Relaxed structures from a DFT study of these cases:
- a Ga dangling bond (backed by three N) near the interface of SiO2 on the polar faces of GaN
- a Ga dangling bond (backed by three N) with added O near the interface of SiO2 on the polar faces of GaN

They can include metastable forms and reference structures, such as a clean host or a free molecule. Learned potentials proposed many of the starting structures, and made any amorphous part.

A periodic cell (Ga79H5N75O74Si33, charge -1), relaxed in r2SCAN:
266
Lattice="11.4786 0 0 -0.4415 11.4701 0 0.483 -0.349 25.1699" pbc="T T T"
N 2.3 8.863 0.426
N 8.455 7.219 0.508
N 4.593 11.128 0.596
N 9.378 4.196 0.691
N 6.249 4.894 0.737
N 3.223 5.747 0.707
N 0.115 6.493 0.709
N 5.411 8.026 0.68
N 1.887 0.474 0.839
N 1.009 3.482 0.839
N 10.707 9.577 0.817
N 7.717 10.368 0.833
N 10.312 1.2 0.896
N 7.195 1.937 0.887
N 4.114 2.735 0.958
Ga 4.071 9.361 1.217
Ga 3.718 0.895 1.348
Ga 8.013 5.446 1.27
Ga 1.879 7.075 1.26
Ga 10.251 7.749 1.255
Ga 7.195 8.564 1.332
Ga 1.026 10.101 1.317
Ga 6.757 0.126 1.388
Ga 8.974 2.443 1.433
Ga 2.764 4.008 1.43
Ga 11.12 4.752 1.361
Ga 4.999 6.216 1.37
Ga 0.561 1.716 1.495
Ga 5.883 3.199 1.525
Ga 9.45 10.901 1.49
N 1.9 7.053 3.236
N 10.248 7.785 3.237
N 4.094 9.322 3.212
N 6.757 0.128 3.341
N 3.683 0.895 3.319
N 11.144 4.732 3.313
N 8.058 5.504 3.252
N 4.991 6.265 3.306
N 7.19 8.547 3.28
N 1.022 10.073 3.272
N 0.584 1.685 3.409
N 8.953 2.443 3.377
N 5.878 3.199 3.434
N 2.771 3.985 3.358
N 9.415 10.853 3.407
Ga 3.22 5.779 3.944
Ga 0.122 6.534 3.9
Ga 8.506 7.268 3.942
Ga 5.415 8.056 3.935
Ga 2.353 8.819 3.93
Ga 10.738 9.55 3.949
Ga 1.914 0.381 3.958
Ga 10.288 1.175 4.023
Ga 7.199 1.905 4.02
Ga 4.091 2.684 3.996
Ga 1.002 3.482 3.992
Ga 9.371 4.242 3.965
Ga 6.316 5.006 3.989
Ga 7.639 10.324 3.988
Ga 4.549 11.083 3.959
N 1.902 0.373 5.898
N 4.095 2.689 5.934
N 1.004 3.467 5.916
N 9.365 4.236 5.908
N 6.307 5.007 5.932
N 3.24 5.765 5.882
N 0.134 6.534 5.862
N 8.506 7.275 5.899
N 5.432 8.048 5.905
N 2.363 8.817 5.884
N 10.74 9.562 5.894
N 7.644 10.325 5.94
N 4.559 11.083 5.91
N 10.291 1.161 5.956
N 7.193 1.909 5.952
Ga 3.663 0.884 6.54
Ga 2.77 3.992 6.538
Ga 11.143 4.742 6.507
Ga 1.918 7.029 6.514
Ga 10.271 7.795 6.538
Ga 6.757 0.125 6.595
Ga 0.597 1.665 6.553
Ga 8.96 2.439 6.57
Ga 5.878 3.212 6.559
Ga 8.059 5.507 6.603
Ga 4.984 6.271 6.598
Ga 7.194 8.548 6.591
Ga 4.12 9.315 6.59
Ga 1.02 10.066 6.559
Ga 9.422 10.833 6.581
N 11.125 4.736 8.429
N 1.95 7.011 8.443
N 6.763 0.128 8.545
N 3.657 0.885 8.466
N 0.625 1.661 8.484
N 8.966 2.425 8.499
N 5.886 3.217 8.494
N 2.756 3.996 8.465
N 10.258 7.796 8.481
N 1.021 10.046 8.506
N 9.448 10.832 8.53
N 8.041 5.502 8.562
N 4.986 6.264 8.569
N 7.204 8.555 8.552
N 4.138 9.317 8.556
Ga 4.085 2.694 9.035
Ga 0.161 6.525 8.994
Ga 10.336 1.176 9.13
Ga 0.978 3.479 9.084
Ga 9.381 4.207 9.143
Ga 2.348 8.774 9.142
Ga 1.918 0.357 9.182
Ga 7.198 1.93 9.159
Ga 3.219 5.727 9.227
Ga 8.516 7.278 9.215
Ga 5.463 8.03 9.237
Ga 10.754 9.538 9.213
Ga 7.683 10.345 9.208
Ga 4.533 11.145 9.186
Ga 6.277 4.972 9.256
N 4.078 2.727 10.898
N 0.22 6.55 10.858
N 10.402 1.208 11.034
N 0.883 3.54 11.011
N 1.923 0.281 11.113
N 7.196 1.935 11.096
N 9.357 4.192 11.082
N 2.398 8.736 11.081
N 7.751 10.381 11.144
N 3.218 5.658 11.203
N 8.508 7.264 11.195
N 10.787 9.465 11.218
N 4.492 11.188 11.162
N 6.237 4.951 11.261
N 5.48 8.048 11.255
Ga 4.125 9.367 11.505
Ga 11.103 4.865 11.552
Ga 6.773 0.16 11.739
Ga 0.722 1.69 11.746
Ga 8.998 2.378 11.727
Ga 5.776 3.094 11.715
Ga 2.676 3.798 11.673
Ga 10.348 7.611 11.665
Ga 8.031 5.439 11.789
Ga 1.892 6.966 11.805
Ga 1.097 10.001 11.849
Ga 9.573 10.905 11.752
Ga 3.578 1.134 11.886
Ga 7.277 8.632 11.915
Ga 4.927 6.245 11.978
O 2.231 2.274 12.843
O 10.66 6.007 13.062
O 5.023 2.119 13.211
H 1.662 6.925 13.311
O 10.743 -0.034 13.382
O 8.911 1.9 13.479
O 6.137 11.222 13.463
O 8.209 5.283 13.582
O 1.484 9.722 13.603
O 7.432 8.928 13.719
O 4.81 6.37 13.805
Si 9.732 0.807 14.346
Si 9.641 5.542 14.252
Si 6.999 10.311 14.465
Si 5.019 2.444 14.809
O 6.109 3.656 14.928
O 3.164 8.078 14.942
Si 2.35 9.484 14.919
O 10.167 4.21 14.984
O 3.463 10.673 14.98
O 8.296 11.158 14.997
Si 3.907 6.649 15.113
O 2.77 5.458 15.216
O 3.571 2.953 15.313
O 9.654 6.791 15.293
O 10.566 1.618 15.491
O 5.438 1.183 15.732
O 0.998 3.436 15.725
O 5.971 10.133 15.727
Si 10.903 3.137 15.942
Si 2.5 4.005 15.895
Si 4.677 11.076 15.977
O 7.382 5.84 16.07
Si 6.812 4.308 16.218
O 1.463 9.541 16.264
Si 8.544 6.936 16.445
O 4.735 6.702 16.553
O 8.184 8.51 16.648
O 7.94 3.282 16.738
O 10.457 9.917 16.886
O 5.671 4.413 17.373
O 10.379 3.302 17.496
O 2.685 4.173 17.474
Si 0.461 9.61 17.497
Si 8.974 9.658 17.493
O 4.186 10.833 17.502
O 8.034 10.955 17.724
Si 5.275 5.906 17.884
O 9.134 6.481 17.885
Si 8.852 3.184 18.078
O 0.487 8.193 18.311
O 0.918 10.807 18.515
O 6.61 6.431 18.702
O 8.574 1.809 18.873
Si 2.747 4.878 18.903
Si 4.845 -0.158 19.027
Si 7.975 0.317 19.032
O 4.083 5.803 18.971
O 9.32 9.179 19.014
O 8.393 4.363 19.109
Si 8.148 5.971 19.069
O 6.383 0.303 19.185
O 1.455 5.819 19.158
O 3.954 1.175 19.281
Si 0.979 7.307 19.578
O 2.84 3.655 19.938
Si 1.173 -0.144 20.047
O 3.999 10.064 20.01
O 2.263 8.041 20.229
O 1.617 1.393 20.302
Si 3.089 2.107 20.29
Si 9.404 10.093 20.356
O 8.115 11.063 20.373
O 10.665 11.1 20.441
O 8.6 6.62 20.472
O 11.236 7.119 20.649
Si 2.849 9.376 20.934
O 1.639 10.444 21.049
Si 9.778 7.36 21.301
O 9.498 8.948 21.479
O 3.939 2.21 21.662
O 5.336 0.046 22.326
O 3.239 8.932 22.455
Si 4.822 1.488 22.792
O 9.672 6.757 22.829
O 5.729 8.968 23.397
O 4.922 4.478 23.495
O 11.066 4.591 23.529
O 2.329 5.054 23.549
O 1.12 7.654 23.5
O 6.046 2.246 23.551
O 9.78 2.233 23.605
O 8.365 4.416 23.618
O 6.977 6.57 23.647
O 1.118 1.193 23.718
O 7.786 -0.242 23.787
O 4.281 6.917 23.791
O 8.321 8.643 23.817
Si 2.289 8.707 23.772
Ga 5.596 10.709 23.772
O 9.909 10.659 23.811
O 3.693 1.051 23.942
Ga 0.76 5.904 23.921
Si 8.532 7.059 23.939
O 1.645 10.209 23.861
Si 9.793 3.772 24.038
Ga 6.606 4.01 23.96
Ga 10.855 0.898 24.097
Si 3.779 5.39 24.083
Si 5.739 7.568 24.08
Si 8.443 10.177 24.234
Si 2.31 0.286 24.251
H 7.648 1.553 25.031
H 1.5 3.081 24.986
H 11.135 9.347 24.97
H 4.678 2.409 25.114

A periodic cell (Ga79H5N75O74Si33, charge -1), relaxed in r2SCAN:
266
Lattice="11.4786 0 0 -0.4415 11.4701 0 0.483 -0.349 25.1699" pbc="T T T"
N 2.359 8.885 0.441
N 8.506 7.233 0.524
N 4.648 11.161 0.613
N 9.442 4.219 0.71
N 6.301 4.917 0.747
N 3.277 5.772 0.732
N 0.173 6.517 0.737
N 5.457 8.056 0.702
N 10.767 9.598 0.837
N 1.948 0.499 0.852
N 10.375 1.22 0.912
N 7.261 1.966 0.9
N 1.071 3.505 0.861
N 7.777 10.403 0.862
N 4.174 2.759 0.967
Ga 4.125 9.393 1.236
Ga 8.07 5.463 1.284
Ga 1.938 7.104 1.285
Ga 10.31 7.771 1.279
Ga 7.252 8.591 1.341
Ga 1.092 10.123 1.33
Ga 6.814 0.157 1.402
Ga 3.776 0.922 1.369
Ga 11.184 4.776 1.386
Ga 5.056 6.241 1.385
Ga 0.625 1.739 1.512
Ga 9.044 2.468 1.452
Ga 5.943 3.226 1.534
Ga 2.826 4.032 1.452
Ga 9.516 10.924 1.512
N 4.166 9.353 3.232
N 3.752 0.926 3.341
N 11.228 4.76 3.34
N 8.14 5.529 3.269
N 5.063 6.293 3.323
N 1.975 7.084 3.263
N 10.33 7.811 3.266
N 7.267 8.571 3.29
N 1.099 10.104 3.291
N 6.832 0.157 3.355
N 0.662 1.713 3.429
N 9.039 2.473 3.399
N 5.952 3.227 3.444
N 2.845 4.017 3.382
N 9.5 10.88 3.431
Ga 0.205 6.559 3.935
Ga 5.493 8.086 3.946
Ga 1.987 0.409 3.986
Ga 10.374 1.202 4.05
Ga 7.279 1.935 4.022
Ga 4.166 2.717 4.011
Ga 1.081 3.506 4.021
Ga 9.458 4.275 3.988
Ga 6.396 5.038 3.996
Ga 3.295 5.812 3.971
Ga 8.585 7.297 3.961
Ga 2.427 8.85 3.957
Ga 10.824 9.577 3.979
Ga 7.718 10.348 3.99
Ga 4.623 11.113 3.972
N 1.985 0.406 5.934
N 7.292 1.943 5.95
N 4.183 2.729 5.95
N 9.479 4.275 5.935
N 6.407 5.046 5.936
N 3.328 5.803 5.913
N 0.239 6.556 5.906
N 8.605 7.309 5.919
N 5.526 8.081 5.911
N 2.448 8.854 5.913
N 10.849 9.592 5.93
N 7.741 10.348 5.936
N 4.644 11.116 5.921
N 10.397 1.188 5.99
N 1.099 3.489 5.952
Ga 5.975 3.25 6.548
Ga 6.856 0.15 6.575
Ga 3.751 0.922 6.55
Ga 0.7 1.7 6.611
Ga 9.059 2.476 6.566
Ga 2.861 4.031 6.567
Ga 11.257 4.768 6.563
Ga 8.16 5.54 6.618
Ga 5.083 6.307 6.609
Ga 2.018 7.074 6.569
Ga 10.374 7.82 6.564
Ga 7.286 8.579 6.607
Ga 4.212 9.341 6.601
Ga 1.126 10.103 6.62
Ga 9.511 10.851 6.59
N 6.877 0.151 8.507
N 3.753 0.934 8.474
N 9.079 2.468 8.489
N 6 3.259 8.472
N 2.859 4.041 8.498
N 11.277 4.753 8.506
N 2.069 7.076 8.507
N 10.384 7.823 8.506
N 9.54 10.845 8.539
N 0.738 1.702 8.579
N 8.165 5.532 8.576
N 5.099 6.302 8.571
N 7.309 8.585 8.565
N 4.248 9.343 8.551
N 1.153 10.101 8.593
Ga 4.209 2.743 9.027
Ga 10.404 1.187 9.099
Ga 7.301 1.949 9.105
Ga 0.284 6.565 9.054
Ga 4.647 11.168 9.137
Ga 1.133 3.517 9.196
Ga 9.508 4.24 9.159
Ga 6.386 5.01 9.25
Ga 8.632 7.317 9.223
Ga 10.863 9.571 9.235
Ga 7.764 10.375 9.234
Ga 2.061 0.405 9.26
Ga 3.343 5.772 9.254
Ga 5.562 8.068 9.266
Ga 2.503 8.831 9.255
N 4.222 2.805 10.872
N 0.358 6.567 10.919
N 10.435 1.191 11.01
N 7.324 1.948 11.009
N 4.588 11.26 11.036
N 9.523 4.214 11.097
N 6.357 4.995 11.246
N 3.354 5.715 11.21
N 8.645 7.298 11.191
N 2.593 8.836 11.22
N 10.897 9.509 11.216
N 7.805 10.412 11.18
N 2.073 0.417 11.311
N 1.11 3.517 11.267
N 5.598 8.073 11.253
Ga 0.682 1.674 11.574
Ga 9.065 2.413 11.684
Ga 5.958 3.126 11.689
Ga 11.251 4.895 11.662
Ga 8.154 5.475 11.747
Ga 10.475 7.644 11.709
Ga 4.387 9.5 11.724
Ga 6.789 0.241 11.796
Ga 2.967 3.885 11.833
Ga 9.608 10.878 11.758
Ga 3.89 1.201 11.868
Ga 2.046 7.024 11.855
Ga 7.374 8.628 11.919
Ga 1.194 10.028 11.928
Ga 5.046 6.306 11.998
O 5.496 1.856 13.04
O 10.676 6.056 13.106
O 5.786 10.534 13.157
O 3.261 2.639 13.305
H 1.73 6.789 13.321
O 10.594 -0.089 13.435
O 8.794 1.886 13.391
O 8.206 5.253 13.533
O 1.157 9.475 13.656
O 4.696 6.485 13.798
O 7.478 8.729 13.763
Si 9.62 5.507 14.239
Si 9.512 0.761 14.299
Si 6.787 10.062 14.389
Si 4.626 2.404 14.52
O 5.73 3.673 14.776
O 10.169 4.125 14.842
O 3.28 10.433 14.791
O 7.91 11.182 14.764
Si 2.114 9.307 14.931
O 2.731 5.215 15.085
Si 3.737 6.526 15.102
O 2.83 7.867 15.071
O 5.154 1.031 15.326
O 9.547 6.682 15.343
O 10.294 1.531 15.503
O 5.752 10.017 15.643
O 3.511 2.776 15.728
O 0.885 3.205 15.679
Si 4.443 10.992 15.79
Si 10.766 3.04 15.883
Si 2.363 3.859 15.938
O 7.157 5.785 15.966
Si 6.524 4.249 16.062
O 1.332 9.579 16.306
Si 8.338 6.835 16.393
O 7.716 3.256 16.545
O 4.541 6.607 16.549
O 8.013 8.423 16.597
O 10.305 9.807 16.831
O 5.491 4.337 17.323
O 3.951 10.843 17.334
O 10.161 3.31 17.386
Si 8.825 9.554 17.44
O 2.269 4.318 17.466
Si 0.294 9.552 17.504
O 7.887 10.859 17.592
O 8.911 6.405 17.847
Si 8.612 3.149 17.904
Si 5.086 5.809 17.872
O 0.367 8.114 18.276
O 0.689 10.74 18.557
O 8.365 1.748 18.657
O 6.411 6.355 18.695
Si 4.654 -0.195 18.869
Si 7.797 0.258 18.862
Si 2.53 4.845 18.937
O 6.206 0.222 18.998
O 8.15 4.268 18.999
O 3.903 5.715 18.97
Si 7.947 5.879 19.034
O 9.185 9.14 18.975
O 3.781 1.132 19.194
O 1.268 5.77 19.343
Si 0.83 7.298 19.6
O 2.676 3.565 19.894
O 3.832 10.049 19.893
Si 1.006 -0.216 20.097
O 2.14 8.019 20.206
O 7.947 11.07 20.233
O 1.491 1.311 20.347
Si 2.963 2.033 20.264
Si 9.205 10.066 20.315
O 8.463 6.498 20.437
O 10.502 11.014 20.521
O 11.061 7.234 20.643
Si 2.747 9.35 20.887
O 1.511 10.379 21.07
Si 9.578 7.346 21.257
O 9.155 8.908 21.433
O 3.894 2.142 21.593
O 5.347 0.043 22.321
O 3.231 8.912 22.387
Si 4.824 1.499 22.742
O 9.591 6.759 22.791
O 5.726 9 23.424
O 6.058 2.276 23.471
O 4.956 4.514 23.51
O 11.083 4.652 23.539
O 1.151 7.682 23.532
O 9.846 2.257 23.624
O 8.397 4.417 23.647
O 2.364 5.066 23.584
O 1.164 1.198 23.731
O 6.981 6.587 23.675
O 7.829 -0.222 23.802
O 4.292 6.953 23.817
Si 2.347 8.716 23.759
Ga 5.633 10.75 23.776
O 9.951 10.665 23.822
O 3.734 1.1 23.942
Ga 0.803 5.932 23.946
O 8.326 8.658 23.886
O 1.742 10.231 23.87
Ga 6.634 4.016 23.956
Si 8.535 7.071 23.965
Ga 10.904 0.906 24.11
Si 9.838 3.797 24.055
Si 3.813 5.416 24.109
Si 5.756 7.599 24.105
Si 2.37 0.31 24.263
Si 8.485 10.198 24.26
H 7.729 1.579 25.044
H 1.565 3.109 25.007
H 11.195 9.361 24.99
H 4.72 2.421 25.119

A periodic cell (Ga79H5N75O74Si33, net moment 1 μB), relaxed in r2SCAN:
266
Lattice="11.4786 0 0 -0.4415 11.4701 0 0.483 -0.349 25.1699" pbc="T T T"
N 2.312 8.852 0.434
N 8.47 7.202 0.514
N 4.605 11.119 0.601
N 9.393 4.184 0.701
N 6.261 4.884 0.743
N 3.232 5.737 0.718
N 0.127 6.483 0.719
N 5.422 8.017 0.686
N 1.902 0.468 0.844
N 1.021 3.472 0.848
N 10.72 9.568 0.826
N 7.734 10.36 0.845
N 10.326 1.19 0.905
N 7.21 1.929 0.894
N 4.122 2.726 0.963
Ga 4.083 9.353 1.214
Ga 8.027 5.433 1.269
Ga 1.89 7.066 1.265
Ga 10.265 7.739 1.256
Ga 7.211 8.553 1.325
Ga 1.04 10.096 1.315
Ga 6.77 0.118 1.383
Ga 3.73 0.887 1.351
Ga 8.991 2.434 1.438
Ga 2.774 3.999 1.436
Ga 11.133 4.742 1.364
Ga 5.01 6.206 1.369
Ga 0.575 1.708 1.5
Ga 5.892 3.189 1.521
Ga 9.467 10.893 1.498
N 1.91 7.051 3.249
N 10.266 7.78 3.246
N 4.105 9.322 3.214
N 6.768 0.124 3.342
N 3.691 0.893 3.331
N 11.162 4.726 3.322
N 8.078 5.498 3.258
N 5.001 6.26 3.309
N 7.206 8.542 3.277
N 1.034 10.076 3.278
N 0.596 1.683 3.42
N 8.969 2.441 3.39
N 5.884 3.193 3.435
N 2.78 3.981 3.369
N 9.433 10.851 3.422
Ga 3.23 5.775 3.944
Ga 0.133 6.525 3.905
Ga 8.522 7.265 3.936
Ga 5.429 8.056 3.915
Ga 2.362 8.821 3.926
Ga 10.757 9.545 3.95
Ga 1.923 0.381 3.965
Ga 10.304 1.175 4.034
Ga 7.209 1.903 4.008
Ga 4.099 2.683 3.999
Ga 1.014 3.477 4
Ga 9.393 4.242 3.97
Ga 6.333 5.001 3.974
Ga 7.651 10.321 3.974
Ga 4.561 11.082 3.956
N 1.906 0.383 5.919
N 7.199 1.916 5.942
N 1.018 3.463 5.934
N 9.397 4.243 5.923
N 6.33 5.005 5.919
N 3.247 5.766 5.891
N 0.143 6.52 5.88
N 8.526 7.281 5.899
N 5.448 8.056 5.885
N 2.368 8.832 5.888
N 10.765 9.56 5.904
N 7.656 10.33 5.931
N 4.57 11.089 5.918
N 10.308 1.169 5.983
N 4.098 2.692 5.95
Ga 3.669 0.883 6.542
Ga 5.886 3.218 6.544
Ga 11.173 4.73 6.545
Ga 1.922 7.043 6.498
Ga 10.291 7.792 6.539
Ga 6.776 0.136 6.577
Ga 0.616 1.677 6.581
Ga 8.956 2.453 6.556
Ga 2.772 3.995 6.551
Ga 8.08 5.512 6.589
Ga 5.009 6.277 6.553
Ga 7.209 8.552 6.568
Ga 4.133 9.31 6.567
Ga 1.034 10.082 6.577
Ga 9.435 10.824 6.556
N 1.944 7.049 8.426
N 6.787 0.151 8.536
N 3.66 0.876 8.485
N 8.937 2.453 8.488
N 5.875 3.234 8.483
N 2.754 4.007 8.5
N 11.18 4.706 8.5
N 8.072 5.51 8.549
N 5.021 6.28 8.509
N 10.29 7.797 8.493
N 7.225 8.565 8.533
N 4.15 9.307 8.538
N 9.459 10.819 8.508
N 0.634 1.678 8.551
N 1.036 10.09 8.556
Ga 10.291 1.181 9.042
Ga 4.092 2.697 9.015
Ga 0.182 6.522 9.016
Ga 9.403 4.218 9.144
Ga 3.249 5.789 9.136
Ga 2.359 8.796 9.142
Ga 4.569 11.121 9.123
Ga 1.932 0.39 9.24
Ga 7.171 1.964 9.172
Ga 1.024 3.462 9.207
Ga 6.295 4.992 9.217
Ga 8.537 7.289 9.194
Ga 5.488 8.027 9.201
Ga 10.767 9.544 9.213
Ga 7.694 10.351 9.177
N 10.264 1.209 10.922
N 4.02 2.667 10.88
N 0.245 6.521 10.884
N 7.103 2.004 11.132
N 9.408 4.205 11.084
N 3.258 5.798 11.058
N 2.398 8.794 11.095
N 7.758 10.389 11.125
N 4.562 11.127 11.096
N 6.259 4.992 11.193
N 8.538 7.282 11.17
N 5.516 8.047 11.214
N 10.806 9.489 11.25
N 1.941 0.387 11.296
N 1 3.446 11.355
Ga 4.16 9.326 11.482
Ga 6.805 0.186 11.716
Ga 3.767 0.995 11.748
Ga 8.919 2.427 11.692
Ga 2.865 4.006 11.657
Ga 11.145 4.849 11.654
Ga 8.045 5.458 11.738
Ga 10.367 7.601 11.678
Ga 9.556 10.916 11.687
Ga 0.465 1.561 11.759
Ga 5.65 3.214 11.79
Ga 1.921 7.001 11.782
Ga 7.291 8.626 11.88
Ga 1.109 10.018 11.923
Ga 4.954 6.256 11.956
O 4.157 4.084 13.048
O 10.632 6.041 13.086
O 10.974 0.316 13.211
O 4.775 1.836 13.238
H 1.734 6.867 13.289
O 6.649 -0.182 13.448
O 8.939 1.968 13.447
O 8.161 5.301 13.532
O 7.424 8.923 13.677
O 1.445 9.703 13.668
O 4.79 6.52 13.772
Si 9.571 5.566 14.244
Si 9.823 0.907 14.272
Si 7.077 10.335 14.405
Si 4.876 2.342 14.815
O 8.5 11.098 14.761
O 6.024 3.516 14.898
O 10.076 4.225 14.97
O 3.041 7.999 15.029
Si 2.342 9.453 14.97
O 3.551 10.547 14.951
Si 3.903 6.639 15.124
O 2.845 5.39 15.225
O 9.575 6.806 15.284
O 3.418 2.795 15.352
O 10.569 1.661 15.49
O 0.933 3.518 15.653
O 6.102 10.196 15.707
O 5.377 1.135 15.765
Si 10.854 3.196 15.939
Si 2.464 3.976 15.909
O 7.348 5.746 16.034
Si 4.723 11.012 15.979
Si 6.743 4.216 16.175
O 1.477 9.627 16.31
O 4.762 6.707 16.538
Si 8.473 6.877 16.452
O 7.877 3.211 16.728
O 8.127 8.451 16.694
O 10.439 9.82 16.858
O 5.591 4.366 17.314
O 10.328 3.335 17.483
O 2.589 4.12 17.488
Si 0.439 9.581 17.516
Si 8.967 9.59 17.505
O 4.223 10.724 17.491
O 8.052 10.912 17.693
Si 5.248 5.865 17.859
O 9.094 6.4 17.869
Si 8.803 3.149 18.065
O 0.511 8.147 18.293
O 0.83 10.781 18.55
O 6.582 6.366 18.686
O 8.584 1.759 18.842
Si 2.714 4.833 18.912
O 4.044 5.768 18.928
Si 4.845 -0.215 19.011
Si 7.972 0.273 19
O 9.35 9.157 19.027
O 6.38 0.271 19.145
O 8.329 4.302 19.112
Si 8.116 5.911 19.071
O 3.934 1.11 19.247
O 1.429 5.773 19.198
Si 0.973 7.276 19.585
O 2.852 3.606 19.932
O 4.002 10.024 20.012
Si 1.146 -0.175 20.089
O 2.261 8.003 20.235
O 1.62 1.355 20.326
Si 3.098 2.055 20.278
O 8.095 11.026 20.349
Si 9.391 10.069 20.376
O 8.586 6.575 20.46
O 10.646 11.077 20.522
O 11.214 7.122 20.642
Si 2.849 9.338 20.937
O 1.637 10.402 21.056
Si 9.753 7.332 21.294
O 9.442 8.912 21.488
O 3.975 2.166 21.631
O 5.351 0.02 22.329
O 3.246 8.903 22.458
Si 4.843 1.467 22.785
O 9.664 6.729 22.823
O 5.74 8.952 23.402
O 6.065 2.228 23.545
O 4.926 4.455 23.509
O 11.078 4.578 23.54
O 1.121 7.647 23.515
O 9.789 2.217 23.618
O 8.377 4.403 23.633
O 2.337 5.041 23.559
O 1.13 1.183 23.726
O 6.984 6.551 23.655
O 7.803 -0.257 23.799
O 4.291 6.901 23.8
O 8.33 8.623 23.842
Si 2.297 8.694 23.777
O 9.927 10.639 23.821
Ga 5.614 10.693 23.774
O 3.707 1.047 23.936
Ga 0.77 5.893 23.926
Si 8.539 7.036 23.944
O 1.667 10.2 23.868
Si 9.805 3.757 24.045
Ga 6.615 3.993 23.959
Ga 10.867 0.882 24.099
Si 3.787 5.376 24.09
Si 5.749 7.553 24.085
Si 8.46 10.16 24.244
Si 2.327 0.28 24.252
H 7.669 1.548 25.038
H 1.512 3.071 24.994
H 11.144 9.338 24.979
H 4.678 2.398 25.117
